Relaxed structures from a DFT study of gaseous SnMe2(NMe2); name: (dimethylamido)dimethyltin

They can include metastable forms and fragments. An ion may have rearranged or come apart. Learned potentials proposed many of the starting structures.

The neutral form of SnMe2(NMe2) (4 C, 12 H, 1 N and 1 Sn atoms, doublet), relaxed in ωB97X-D3(BJ):
18
pbc="F F F"
Sn 0.691 1.02 -0.068
C 2.266 0.134 1.112
H 2.795 0.917 1.675
H 1.819 -0.578 1.823
H 2.995 -0.397 0.483
C -0.633 2.107 1.244
H -0.061 2.856 1.813
H -1.095 1.398 1.949
H -1.425 2.625 0.685
C -1.783 -0.403 -1.11
N -0.429 -0.59 -0.63
C 0.207 -1.756 -1.206
H -2.236 0.491 -0.653
H -2.414 -1.271 -0.834
H -1.843 -0.292 -2.212
H -0.349 -2.674 -0.934
H 1.234 -1.866 -0.822
H 0.259 -1.72 -2.314

The cation of SnMe2(NMe2) (4 C, 12 H, 1 N and 1 Sn atoms, charge +1, singlet), relaxed in ωB97X-D3(BJ):
18
pbc="F F F"
Sn -0.694 -0.368 -0.546
C -2.276 0.946 -0.957
H -2.74 1.259 -0.01
H -1.882 1.834 -1.475
H -3.023 0.449 -1.59
C -0.384 -2.358 -1.133
H -0.308 -2.991 -0.237
H -1.219 -2.7 -1.759
H 0.556 -2.423 -1.701
C 0.682 1.748 1.071
N 0.711 0.377 0.56
C 1.9 -0.378 0.958
H -0.228 2.272 0.743
H 1.557 2.312 0.708
H 0.702 1.747 2.173
H 1.874 -1.398 0.548
H 2.813 0.12 0.591
H 1.959 -0.448 2.056

The anion of SnMe2(NMe2) (4 C, 12 H, 1 N and 1 Sn atoms, charge -1, singlet), relaxed in ωB97X-D3(BJ):
18
pbc="F F F"
Sn -0.195 -1.433 -0.607
C -1.336 -1.17 1.297
H -0.715 -1.401 2.181
H -1.721 -0.14 1.403
H -2.201 -1.859 1.307
C -1.69 -0.31 -1.808
H -2.113 0.547 -1.255
H -2.526 -0.979 -2.087
H -1.233 0.066 -2.74
C 2.407 -0.047 0.204
N 1.114 0.25 -0.354
C 0.579 1.454 0.223
H 2.404 -0.172 1.317
H 2.803 -0.985 -0.224
H 3.148 0.759 -0.011
H 0.46 1.406 1.334
H 1.231 2.335 0.018
H -0.414 1.679 -0.199
